Relaxed structures from a DFT study of one Kr atom in hydrogenated amorphous silicon carbonitride (SiCN:H) with 39% H (modelled as Si36N22C28H54)

They can include metastable forms, forms that only their symmetry keeps from distorting, and reference structures, such as a clean host or a free molecule. Many lattices were held, and may come from another functional. Learned potentials proposed many of the starting structures, and made any amorphous part.

A cell of the film with one added Kr (28 C, 54 H, 1 Kr, 22 N and 36 Si atoms), relaxed in r2SCAN+rVV10:
141
Lattice="11.2074 -0.1609 0 -0.1613 11.5685 -0.4409 -0.002 -0.445 11.0987" pbc="T T T"
C 5.531 8.316 -0.271
C 0.987 7.931 -0.214
Si 3.691 2.115 -0.025
N 8.119 6.811 0.108
H 0.074 8.474 0.077
N 3.301 3.802 0.226
N 6.566 10.905 0.242
C 5.576 2.342 0.333
Si 4.632 6.831 0.398
Si 7.437 5.296 0.603
H 6.284 0.242 0.7
N 5.678 5.433 0.697
H 1.509 7.594 0.675
H 10.087 10.411 0.663
N 9.078 10.433 0.787
Si 2.854 10.991 0.839
H 8.549 7.329 0.871
Si 5.802 9.604 0.999
Si 4.847 3.96 1.069
H 5.807 1.748 1.223
N 3.164 1.16 1.325
H 0.621 11.145 1.419
H 3.003 8.069 1.737
N 4.303 10.212 1.655
C 3.662 7.223 1.922
H 0.244 2.099 2.012
N 7.054 9.044 2.046
C 1.429 10.662 1.973
Kr 8.357 1.948 2.085
H 1.183 9.597 2.084
H 3.049 6.347 2.161
C 8.053 5.107 2.364
Si 8.557 9.819 2.359
H 9.103 4.806 2.454
H 0.494 4.671 2.556
H 6.865 8.219 2.611
H 10.469 11.218 2.578
H 9.544 8.756 2.703
C 4.237 3.596 2.77
H 7.953 6.102 2.821
H 4.269 7.474 2.789
Si 3.473 1.892 2.933
H 3.5 4.375 3.003
H 7.448 4.429 2.975
H 5.756 1.237 3.315
Si 4.485 10.707 3.327
Si 0.442 2.484 3.436
H 5.004 3.64 3.545
N 0.462 4.205 3.456
H 1.307 7.169 3.736
Si 1.604 11.345 3.719
C 4.807 0.946 3.785
H 5.789 7.43 3.842
N 8.507 10.824 3.896
C 2.005 1.7 4.105
H 3.897 6.077 4.142
N 3.001 10.49 4.245
N 5.836 10.065 4.288
Si 10.245 -0.024 4.391
H 9.496 2.236 4.409
N 10.365 1.713 4.475
H 7.187 1.906 4.688
C 1.363 6.792 4.769
N 0.251 11.07 4.829
H 5.192 4.664 4.929
Si 0.566 5.093 4.932
Si 5.753 8.44 4.936
H 9.429 5.7 4.988
Si 7.146 11.062 5.004
Si 3.181 6.759 5.218
H 8.205 8.18 5.286
H 0.803 7.508 5.386
Si 5.025 1.258 5.605
C 6.887 1.346 5.583
C 10.078 5.144 5.676
C 4.056 8.353 5.764
Si 2.244 2.503 5.852
H 9.618 4.167 5.859
C 7.337 7.933 5.915
Si 3.429 10.149 5.878
N 1.577 4.123 5.955
H 7.282 6.84 6.011
H 7.341 4.554 6.064
Si 4.912 4.356 6.349
C 4.057 2.626 6.439
H 9.575 1.924 6.623
H 10.096 5.684 6.629
N 4.704 -0.11 6.711
C 3.706 5.781 6.835
H 0.206 2.125 6.865
C 6.738 4.134 6.88
C 7.314 10.64 6.894
Si 0.766 -0.165 6.978
C 1.156 1.639 7.125
Si 7.254 2.328 7.127
C 2.089 10.392 7.149
H 1.652 9.401 7.299
Si 2.091 4.99 7.375
Si 4.212 7.484 7.39
H 10.157 9.693 7.426
Si 7.207 8.851 7.537
C 8.999 1.864 7.55
H 1.126 6.101 7.621
C 10.354 10.756 7.631
H 6.996 4.71 7.776
Si 5.877 -0.185 8.006
N 5.688 8.125 8.02
Si 8.856 0.099 8.215
Si 4.468 2.257 8.272
H 9.507 2.46 8.318
C 6.172 1.584 8.464
H 10.795 10.764 8.644
H 0.715 8.763 8.716
Si 1.592 2.235 8.814
N 2.046 3.935 8.766
N 3.281 8.099 8.768
Si 2.974 11.002 8.759
N 4.66 3.837 8.952
C 4.791 10.576 8.977
H 6.91 6.204 9.104
H 9.137 8.524 9.195
C 3.142 1.297 9.337
H 5.577 4.08 9.315
C 8.066 8.778 9.283
Si 4.815 8.767 9.36
H 7.986 4.062 9.485
H 3.295 6.592 9.638
Si 1.845 8.587 9.656
H 0.474 2.039 9.784
Si 3.301 4.302 9.902
C 8.388 0.404 10.049
Si 6.992 1.835 10.149
Si 7.198 7.29 10.075
H 5.164 -0.37 10.289
H 0.659 6.595 10.334
N 2.391 10.144 10.271
C 7.923 3.503 10.432
N 3.441 5.893 10.37
H 9.3 0.876 10.458
Si 8.042 10.32 10.504
H 8.978 3.265 10.649

A cell of the film with one added Kr (28 C, 54 H, 1 Kr, 22 N and 36 Si atoms), relaxed in r2SCAN+rVV10:
141
Lattice="11.2074 -0.1609 0 -0.1613 11.5685 -0.4409 -0.002 -0.445 11.0987" pbc="T T T"
C 1.02 7.98 -0.252
C 5.522 8.334 -0.251
Si 3.706 2.124 -0.009
H 0.12 8.538 0.045
N 3.293 3.807 0.243
N 8.052 6.804 0.212
N 6.519 10.943 0.224
C 5.6 2.378 0.357
Si 4.618 6.85 0.417
Si 7.391 5.238 0.557
H 1.56 7.66 0.63
N 5.648 5.446 0.719
H 10.051 10.675 0.712
H 6.27 0.291 0.755
N 9.043 10.597 0.82
Si 2.853 11.001 0.846
H 8.326 7.333 1.036
Si 5.793 9.635 1.005
Si 4.83 3.975 1.094
H 5.871 1.8 1.25
N 3.179 1.167 1.336
H 0.624 11.184 1.428
N 4.292 10.218 1.672
H 2.987 8.083 1.773
H 0.341 2.133 1.948
C 3.649 7.236 1.945
N 7.067 9.111 2.042
C 1.423 10.684 1.982
Kr 10.559 6.589 2.132
H 1.156 9.623 2.08
H 9.017 4.237 2.207
C 7.961 4.527 2.196
H 3.04 6.357 2.186
H 7.374 3.619 2.398
Si 8.548 9.931 2.373
H 0.741 4.644 2.553
H 6.888 8.304 2.637
H 10.456 11.1 2.609
H 9.532 8.899 2.735
C 4.23 3.601 2.793
H 4.262 7.483 2.81
Si 3.478 1.894 2.948
H 3.491 4.375 3.036
H 7.78 5.217 3.03
H 5.759 1.232 3.329
Si 4.48 10.71 3.343
Si 0.481 2.486 3.388
N 0.57 4.197 3.445
H 5.003 3.647 3.56
Si 1.602 11.356 3.735
C 4.807 0.949 3.799
H 1.347 7.247 3.831
H 5.823 7.45 3.856
N 8.48 10.899 3.918
C 2.009 1.697 4.12
H 9.444 2.195 4.09
H 3.914 6.09 4.162
N 10.323 1.731 4.319
N 5.839 10.079 4.304
N 2.994 10.488 4.257
Si 10.234 -0.004 4.379
H 7.188 1.916 4.696
C 1.397 6.802 4.831
N 0.234 11.118 4.844
H 5.191 4.671 4.934
Si 0.607 5.092 4.921
H 9.461 5.71 4.95
Si 5.774 8.457 4.957
Si 7.134 11.094 5.03
Si 3.21 6.765 5.251
H 8.228 8.212 5.315
H 0.835 7.478 5.49
Si 5.02 1.274 5.617
C 6.873 1.372 5.596
C 10.091 5.105 5.612
H 9.63 4.117 5.712
C 4.079 8.364 5.783
Si 2.246 2.516 5.865
C 7.361 7.957 5.942
Si 3.434 10.158 5.889
N 1.592 4.136 5.977
H 7.312 6.863 6.033
H 7.34 4.566 6.063
Si 4.916 4.366 6.355
C 4.055 2.64 6.451
H 9.547 1.921 6.578
H 10.086 5.577 6.602
N 4.706 -0.099 6.717
H 0.203 2.154 6.889
C 6.739 4.154 6.885
C 3.727 5.79 6.858
C 7.319 10.66 6.919
Si 0.761 -0.14 6.993
C 1.153 1.662 7.142
Si 7.252 2.35 7.133
C 2.09 10.416 7.151
H 1.648 9.427 7.3
Si 2.103 5.004 7.393
Si 4.237 7.493 7.407
C 9.003 1.879 7.528
H 10.156 9.717 7.458
H 1.141 6.117 7.641
Si 7.223 8.868 7.57
C 10.355 10.782 7.656
H 6.989 4.745 7.772
Si 5.876 -0.17 8.014
N 5.709 8.131 8.046
Si 8.86 0.13 8.23
Si 4.469 2.276 8.283
H 9.537 2.487 8.268
C 6.167 1.597 8.464
H 0.728 8.797 8.688
H 10.799 10.794 8.668
Si 1.597 2.254 8.832
N 2.051 3.951 8.784
N 3.296 8.116 8.765
Si 2.979 11.026 8.764
N 4.664 3.848 8.976
C 4.79 10.592 8.978
H 6.966 6.229 9.134
C 3.15 1.315 9.349
H 5.583 4.095 9.326
H 9.143 8.569 9.259
C 8.068 8.807 9.338
H 7.959 4.067 9.361
Si 4.823 8.785 9.371
Si 1.858 8.622 9.625
H 3.275 6.607 9.656
H 0.48 2.056 9.802
Si 3.303 4.315 9.921
C 8.382 0.455 10.063
Si 6.987 1.864 10.136
Si 7.198 7.305 10.13
H 5.171 -0.359 10.291
C 7.894 3.542 10.323
H 0.676 6.634 10.323
N 2.394 10.168 10.271
N 3.432 5.908 10.386
H 9.288 0.92 10.495
Si 8.016 10.386 10.522
H 8.948 3.322 10.568

A cell of the film with one added Kr (28 C, 54 H, 1 Kr, 22 N and 36 Si atoms), relaxed in r2SCAN+rVV10:
141
Lattice="11.2074 -0.1609 0 -0.1613 11.5685 -0.4409 -0.002 -0.445 11.0987" pbc="T T T"
C 1.001 7.961 -0.178
C 5.551 8.331 -0.234
Si 3.708 2.125 -0.016
H 0.108 8.524 0.134
N 3.304 3.808 0.244
N 8.104 6.781 0.227
N 6.474 10.95 0.158
C 5.604 2.381 0.335
Si 4.646 6.844 0.423
Si 7.417 5.211 0.521
N 5.679 5.44 0.713
H 1.542 7.619 0.698
H 9.982 11.113 0.721
H 6.289 0.306 0.808
N 9.011 10.83 0.805
Si 2.859 11.003 0.853
H 8.477 7.271 1.034
Si 5.818 9.649 1.005
Si 4.847 3.973 1.084
H 5.88 1.803 1.226
N 3.177 1.17 1.332
H 0.586 10.972 1.424
N 4.311 10.22 1.68
H 3.032 8.082 1.778
H 0.257 2.223 1.978
H 7.605 3.289 1.994
C 3.682 7.225 1.951
N 7.151 9.176 2.01
C 1.447 10.628 1.998
H 9.083 4.235 2.142
C 7.993 4.315 2.068
H 3.059 6.354 2.185
H 1.322 9.55 2.166
Si 8.603 10.057 2.32
H 9.721 9.134 2.544
H 0.531 4.788 2.629
H 7.009 8.369 2.616
C 4.253 3.603 2.785
H 4.297 7.46 2.816
Si 3.468 1.908 2.94
H 10.66 -0.256 3.039
H 3.532 4.39 3.038
H 7.604 4.748 2.996
H 5.742 1.251 3.321
Si 4.48 10.719 3.346
Si 0.439 2.565 3.417
Kr 9.547 6.759 3.364
H 5.035 3.629 3.544
N 0.465 4.283 3.505
Si 1.59 11.374 3.723
C 4.795 0.958 3.795
H 1.289 7.198 3.826
H 5.839 7.461 3.859
N 8.508 10.933 3.912
C 1.985 1.734 4.097
H 3.861 6.096 4.166
H 9.441 2.307 4.259
N 5.85 10.084 4.292
N 2.987 10.515 4.26
Si 10.243 0.077 4.401
N 10.321 1.814 4.407
H 7.179 1.917 4.677
N 0.23 11.142 4.841
H 5.16 4.688 4.921
C 1.353 6.824 4.857
Si 0.571 5.111 5.019
Si 5.773 8.466 4.961
Si 7.143 11.101 5.018
H 9.347 4.549 5.343
Si 3.18 6.782 5.261
H 8.22 8.271 5.342
H 0.807 7.545 5.479
Si 5.016 1.277 5.61
C 6.87 1.376 5.581
C 4.071 8.376 5.787
Si 2.251 2.521 5.856
C 10.137 5.018 5.938
Si 3.42 10.167 5.89
N 1.636 4.144 5.973
H 7.314 4.569 6.032
H 7.338 6.879 6.021
C 7.359 7.976 5.957
H 9.806 6.033 6.18
Si 4.9 4.376 6.342
C 4.053 2.643 6.443
H 9.547 1.962 6.57
N 4.698 -0.095 6.707
H 0.204 2.159 6.878
C 6.723 4.162 6.863
H 10.21 4.461 6.878
C 3.723 5.805 6.864
C 7.314 10.666 6.911
Si 0.758 -0.131 6.993
C 1.155 1.671 7.137
Si 7.243 2.358 7.116
C 2.075 10.412 7.157
H 1.634 9.424 7.312
Si 2.116 5.006 7.403
Si 4.232 7.505 7.418
H 10.149 9.731 7.447
C 8.994 1.894 7.512
H 1.133 6.105 7.632
Si 7.215 8.876 7.585
C 10.347 10.795 7.648
H 6.981 4.767 7.738
Si 5.866 -0.169 8.004
N 5.706 8.133 8.058
Si 8.852 0.146 8.206
Si 4.459 2.277 8.273
H 9.517 2.49 8.269
C 6.154 1.599 8.441
H 0.724 8.768 8.733
H 10.784 10.807 8.662
Si 1.595 2.258 8.831
N 2.052 3.956 8.793
N 3.294 8.113 8.794
Si 2.968 11.018 8.768
N 4.661 3.848 8.969
C 4.777 10.591 8.967
H 7 6.252 9.156
C 3.143 1.313 9.347
H 5.584 4.096 9.308
H 7.918 4.083 9.283
H 9.155 8.617 9.259
Si 4.828 8.787 9.388
C 8.076 8.832 9.357
H 3.3 6.609 9.664
Si 1.853 8.601 9.676
H 0.473 2.06 9.795
Si 3.31 4.318 9.926
C 8.368 0.489 10.023
Si 6.978 1.879 10.1
C 7.883 3.558 10.244
Si 7.24 7.315 10.165
H 5.164 -0.355 10.276
N 2.393 10.162 10.285
N 3.453 5.909 10.394
H 0.646 6.628 10.381
H 9.272 0.948 10.463
H 8.943 3.341 10.461
Si 7.993 10.444 10.494

A cell of the film with one added Kr (28 C, 54 H, 1 Kr, 22 N and 36 Si atoms), relaxed in r2SCAN+rVV10:
141
Lattice="11.2074 -0.1609 0 -0.1613 11.5685 -0.4409 -0.002 -0.445 11.0987" pbc="T T T"
C 5.511 8.364 -0.261
C 1.056 8.01 -0.13
Si 3.701 2.149 -0.04
H 0.089 8.489 0.086
N 3.293 3.834 0.206
N 8.064 6.842 0.238
N 6.506 10.98 0.231
C 5.593 2.396 0.329
Si 4.626 6.865 0.394
Si 7.413 5.269 0.558
H 6.234 0.32 0.726
N 5.666 5.462 0.688
H 10.04 10.679 0.691
H 1.592 7.849 0.8
N 9.034 10.593 0.809
Si 2.844 11.031 0.831
H 8.496 7.317 1.026
Si 5.774 9.665 0.995
Si 4.835 3.998 1.055
H 5.861 1.826 1.228
N 3.186 1.194 1.31
H 0.625 11.276 1.415
N 4.27 10.238 1.659
H 0.428 2.131 1.832
H 3.07 8.113 1.84
C 3.697 7.23 1.944
N 7.041 9.128 2.026
H 1.106 9.69 2.047
C 1.407 10.741 1.962
C 8.061 4.646 2.196
H 9.156 4.595 2.214
H 3.064 6.365 2.171
H 7.681 3.633 2.395
H 0.792 4.665 2.426
Si 8.55 9.894 2.354
H 6.887 8.272 2.554
H 10.432 10.911 2.607
H 9.482 8.771 2.666
C 4.255 3.62 2.759
H 4.357 7.409 2.79
Si 3.495 1.916 2.92
H 3.53 4.397 3.03
H 7.733 5.287 3.024
H 5.769 1.234 3.309
Si 0.508 2.491 3.273
N 0.595 4.211 3.312
Si 4.472 10.726 3.329
H 5.05 3.653 3.505
H 1.316 7.223 3.709
C 4.813 0.963 3.777
H 9.44 2.098 3.835
H 5.821 7.452 3.859
N 8.48 10.863 3.906
C 2.015 1.726 4.078
N 10.324 1.685 4.136
H 3.919 6.107 4.138
Si 1.768 -0.176 4.155
N 2.986 10.515 4.242
Si 10.235 -0.044 4.325
N 5.825 10.089 4.294
H 7.193 1.92 4.676
C 1.372 6.803 4.724
H 9.451 4.255 4.832
Si 0.597 5.085 4.805
N 0.238 11.148 4.819
H 5.195 4.684 4.896
Si 5.758 8.468 4.947
Si 7.131 11.092 5.014
H 9.573 5.998 5.096
Si 3.188 6.789 5.201
H 8.208 8.228 5.307
C 10.022 5.03 5.353
H 0.789 7.48 5.363
Si 5.019 1.287 5.594
C 6.876 1.375 5.575
Si 2.24 2.538 5.817
C 4.051 8.384 5.763
N 1.574 4.154 5.903
C 7.345 7.97 5.938
Si 3.418 10.178 5.875
H 7.347 4.58 6.04
H 7.295 6.875 6.025
Si 4.916 4.385 6.317
C 4.05 2.659 6.417
H 9.888 4.872 6.421
H 9.537 1.94 6.548
N 4.693 -0.079 6.702
H 0.197 2.176 6.849
C 3.719 5.806 6.809
C 6.737 4.169 6.857
C 7.307 10.672 6.907
Si 0.753 -0.115 6.971
C 1.149 1.688 7.103
Si 7.249 2.363 7.109
C 2.072 10.43 7.141
Si 2.098 5.025 7.321
H 1.627 9.443 7.3
Si 4.209 7.508 7.385
H 10.155 9.735 7.433
C 9 1.893 7.504
H 1.171 6.164 7.529
Si 7.201 8.88 7.564
C 10.349 10.8 7.635
H 6.98 4.761 7.747
Si 5.865 -0.153 7.998
N 5.684 8.141 8.025
Si 8.851 0.144 8.213
H 9.538 2.501 8.241
Si 4.462 2.295 8.251
C 6.161 1.616 8.443
H 10.796 10.811 8.645
N 2.041 3.988 8.732
H 0.707 8.761 8.73
Si 2.963 11.043 8.748
Si 1.589 2.287 8.792
Kr 9.989 5.838 8.778
N 3.275 8.128 8.763
N 4.656 3.873 8.934
C 4.775 10.606 8.961
H 6.938 6.258 9.184
H 9.121 8.623 9.249
C 3.138 1.339 9.32
H 5.571 4.116 9.298
C 8.044 8.839 9.336
H 7.887 4.087 9.358
Si 4.809 8.797 9.354
H 3.287 6.631 9.634
Si 1.849 8.624 9.663
H 0.468 2.097 9.759
Si 3.296 4.342 9.879
C 8.376 0.475 10.049
Si 6.981 1.883 10.12
Si 7.201 7.344 10.163
H 5.156 -0.346 10.275
C 7.884 3.56 10.32
N 2.381 10.191 10.26
N 3.439 5.928 10.362
H 9.28 0.942 10.48
H 8.952 3.351 10.502
H 0.847 6.581 10.542
Si 7.998 10.411 10.52

A cell of the film with one added Kr (28 C, 54 H, 1 Kr, 22 N and 36 Si atoms), relaxed in r2SCAN+rVV10:
141
Lattice="11.5256 -0.1591 -0.205 -0.1579 11.5632 0.3042 -0.2046 0.3051 11.4798" pbc="T T T"
C 0.474 6.874 0.177
H 10.513 9.039 0.237
H -0.004 3.508 0.309
C 5.889 3.805 0.267
C 5.542 7.566 0.342
Si 0.405 8.764 0.298
Si 5.946 1.954 0.374
H 8.152 1.12 0.515
H 1.478 6.579 0.512
H 4.895 4.161 0.572
H 5.343 6.541 0.692
Si 10.759 5.541 0.769
H 6.626 4.283 0.922
C -0.046 3.987 1.297
N 2.244 2.066 1.539
H 10.678 3.297 1.633
N 5.709 10.341 1.573
N 1.258 9.391 1.703
Si 2.956 9.657 1.694
H 2.591 4.6 1.8
Si 5.625 8.618 1.931
N 5.623 1.456 1.978
H 8.985 6.116 2.026
H 7.876 8.393 2.069
Si 1.55 3.596 2.171
N 9.992 6.187 2.182
H 9.995 9.042 2.168
H 3.617 7.341 2.286
H 4.979 2.155 2.352
H 1.474 6.312 2.645
N 3.355 11.139 2.574
C 3.902 8.328 2.698
Si 5.089 11.398 2.746
H 0.031 0.483 2.833
Si 2.489 0.86 2.807
H 7.575 5.344 2.803
N 7.116 8.338 2.751
H 4.647 4.786 3.059
C 10.474 8.902 3.143
H 6.708 2.742 3.273
Si 0.641 9.713 3.307
H 8.297 0.95 3.409
H 9.056 3.497 3.644
Si 10.277 7.103 3.623
C 0.732 11.584 3.648
H 9.913 9.53 3.831
Si 1.495 5.815 4.044
N 3.335 1.735 4.094
C 1.225 3.925 4.108
Si 7.901 5.51 4.247
C 6.26 2.867 4.258
H 0.723 0.172 4.422
Si 5.255 4.419 4.369
Si 3.141 8.2 4.437
Si 7.617 8.543 4.385
Si 7.642 0.135 4.47
N 1.483 8.756 4.491
C 5.663 11.313 4.469
Si 5.021 1.44 4.63
C 9.047 3.963 4.647
C 8.739 7.1 4.66
N 2.877 6.483 4.85
N 8.222 10.137 4.865
Si 10.99 4.394 4.983
N 6.323 5.642 4.968
C -0.013 6.409 4.957
Si 2.558 2.981 5.158
N 6.219 8.391 5.339
H 9.075 10.144 5.418
Si 7.669 2.882 5.534
C 4.027 4.066 5.688
H 9.073 6.996 5.701
Si 5.422 9.882 5.711
N 7.774 1.138 5.946
Si 0.735 7.937 5.871
C 3.758 9.21 5.895
H 2.992 9.979 5.969
Si 6.042 6.881 6.145
H 9.981 8.802 6.074
Si 3.366 5.629 6.318
H 2.35 11.405 6.301
C 4.88 1.398 6.412
H 11.293 3.906 6.35
C 10.978 8.852 6.5
H -0.194 10.051 6.719
Si 3.183 0.753 6.946
H 0.992 1.934 6.903
C 2.042 2.255 6.89
Si 6.451 0.707 7.049
Si 5.054 3.17 6.972
N 4.533 6.716 6.965
C 6.892 3.654 7.064
H 7.028 4.733 7.09
H 7.118 6.78 7.162
N 1.878 7.787 7.236
Si 3.595 8.128 7.39
C 6.068 10.457 7.353
H 10.882 8.538 7.543
N 2.325 5.042 7.591
H 6.967 9.884 7.611
H 7.293 3.257 7.998
H 1.359 7.663 8.103
H 1.873 5.727 8.181
Si 2.549 3.459 8.29
N 4.243 3.104 8.507
N 6.342 1.321 8.685
Si 4.921 10.299 8.798
H 9.015 11.33 8.761
N 4.159 8.722 8.934
C 3.461 11.557 8.88
Si 4.641 1.544 9.165
Kr 8.634 8.3 9.211
C 9.06 0.265 9.425
H 9.56 1.24 9.363
H 1.004 8.904 9.449
H -0.129 10.239 9.595
Si 7.278 0.519 9.892
C 1.994 3.439 10.122
H 9.466 5.316 10.054
C 0.744 9.768 10.066
H 0.897 3.436 10.205
Si 2.206 10.924 10.228
C 6.018 10.586 10.299
H 2.323 4.437 10.464
H 9.417 11.22 10.483
H 0.248 6.932 10.582
N 1.649 0.695 10.745
H 5.859 4.445 10.718
H 2.907 7.277 10.68
Si 3.908 8.376 10.655
H 6.468 9.681 10.704
H 0.643 0.678 10.881
C 4.371 1.401 10.972
C 9.131 5.459 11.088
H 8.351 6.227 11.08
N 7.215 1.532 11.297
Si 2.544 2.034 11.327
H 6.306 7.809 11.311
H 8.658 4.519 11.4
C 3.296 9.979 11.399
Si 4.761 11.096 11.547

A cell of the film with one added Kr (28 C, 54 H, 1 Kr, 22 N and 36 Si atoms), relaxed in r2SCAN+rVV10:
141
Lattice="11.5256 -0.1591 -0.205 -0.1579 11.5632 0.3042 -0.2046 0.3051 11.4798" pbc="T T T"
C 0.503 6.858 0.196
H 10.507 8.99 0.237
H -0.029 3.526 0.288
C 5.852 3.795 0.268
H 8.435 4.952 0.329
C 5.539 7.554 0.343
Si 0.412 8.746 0.305
Si 5.945 1.945 0.362
H 8.157 1.129 0.499
H 4.828 4.12 0.501
H 1.498 6.561 0.551
H 5.333 6.532 0.697
Si 10.758 5.56 0.786
H 6.516 4.279 0.993
C 11.449 3.827 1.08
N 2.241 2.068 1.524
H 10.651 3.283 1.613
N 5.712 10.334 1.566
H 2.563 4.607 1.746
N 1.258 9.391 1.706
Si 2.957 9.654 1.691
Si 5.627 8.611 1.926
N 5.634 1.45 1.969
H 9.013 6.184 2.037
Si 1.536 3.599 2.146
H 7.879 8.4 2.059
N 10.019 6.211 2.209
H 9.988 9.058 2.208
H 3.618 7.341 2.287
H 5 2.153 2.35
H 1.487 6.326 2.645
N 3.36 11.14 2.563
C 3.905 8.328 2.697
N 7.122 8.336 2.742
Si 5.095 11.393 2.74
H 0.04 0.483 2.831
Si 2.497 0.865 2.795
H 7.587 5.345 2.803
H 4.668 4.794 3.06
C 10.485 8.917 3.173
H 6.721 2.739 3.269
Si 0.653 9.718 3.314
H 8.306 0.941 3.403
H 9.065 3.492 3.641
Si 10.296 7.117 3.649
C 0.745 11.591 3.647
H 9.941 9.547 3.874
Si 1.508 5.821 4.04
N 3.347 1.738 4.08
C 1.237 3.929 4.082
Si 7.918 5.508 4.247
C 6.272 2.864 4.253
H 0.738 0.186 4.42
Si 5.272 4.42 4.369
Si 3.152 8.198 4.438
Si 7.62 8.539 4.377
Si 7.65 0.129 4.464
N 1.495 8.756 4.495
C 5.669 11.309 4.463
Si 5.031 1.437 4.622
C 9.062 3.96 4.644
C 8.745 7.101 4.661
N 2.893 6.48 4.847
N 8.223 10.129 4.866
Si 11.014 4.382 4.959
N 6.343 5.635 4.98
C 0.005 6.408 4.968
Si 2.568 2.981 5.142
N 6.219 8.382 5.325
H 9.058 10.122 5.446
Si 7.681 2.876 5.531
C 4.038 4.062 5.682
H 9.058 7.003 5.706
Si 5.431 9.876 5.706
N 7.783 1.131 5.94
Si 0.741 7.947 5.88
C 3.767 9.206 5.898
H 3.001 9.974 5.973
Si 6.054 6.881 6.149
H 9.961 8.738 6.143
H 11.342 3.843 6.297
Si 3.378 5.624 6.313
H 11.265 9.95 6.298
H 2.357 11.402 6.284
C 4.889 1.389 6.404
C 10.983 8.904 6.474
Si 3.189 0.746 6.933
H 1 1.929 6.886
C 2.05 2.251 6.874
Si 6.461 0.695 7.042
Si 5.062 3.161 6.967
N 4.542 6.711 6.966
C 6.902 3.645 7.064
H 7.037 4.724 7.094
H 7.126 6.811 7.18
N 1.884 7.79 7.241
Si 3.603 8.122 7.391
C 6.082 10.443 7.351
N 2.332 5.037 7.582
H 10.987 8.756 7.557
H 6.977 9.865 7.618
H 7.3 3.243 7.997
Kr 10.155 5.907 8.046
H 1.368 7.651 8.107
H 1.881 5.721 8.173
Si 2.554 3.452 8.278
N 4.247 3.094 8.5
N 6.347 1.308 8.678
Si 4.925 10.29 8.792
H 8.975 11.121 8.834
N 4.163 8.714 8.933
C 3.462 11.547 8.87
H 9.583 1.117 9.246
Si 4.644 1.532 9.156
C 9.049 0.177 9.43
H 0.996 8.889 9.455
H -0.134 10.229 9.608
Si 7.277 0.502 9.887
C 1.992 3.429 10.107
C 0.741 9.755 10.072
H 0.895 3.418 10.188
Si 2.206 10.912 10.221
C 6.017 10.571 10.294
H 9.189 4.849 10.402
H 2.314 4.429 10.451
H 0.293 6.907 10.604
H 9.396 11.207 10.55
N 1.65 0.685 10.736
H 5.893 4.463 10.744
H 8.711 6.532 10.685
H 2.907 7.266 10.671
Si 3.909 8.366 10.653
H 6.477 9.662 10.684
H 0.646 0.664 10.881
C 4.373 1.387 10.962
C 9.051 5.611 11.173
N 7.218 1.531 11.282
Si 2.545 2.026 11.315
H 6.304 7.787 11.312
C 3.295 9.969 11.395
Si 4.761 11.082 11.541
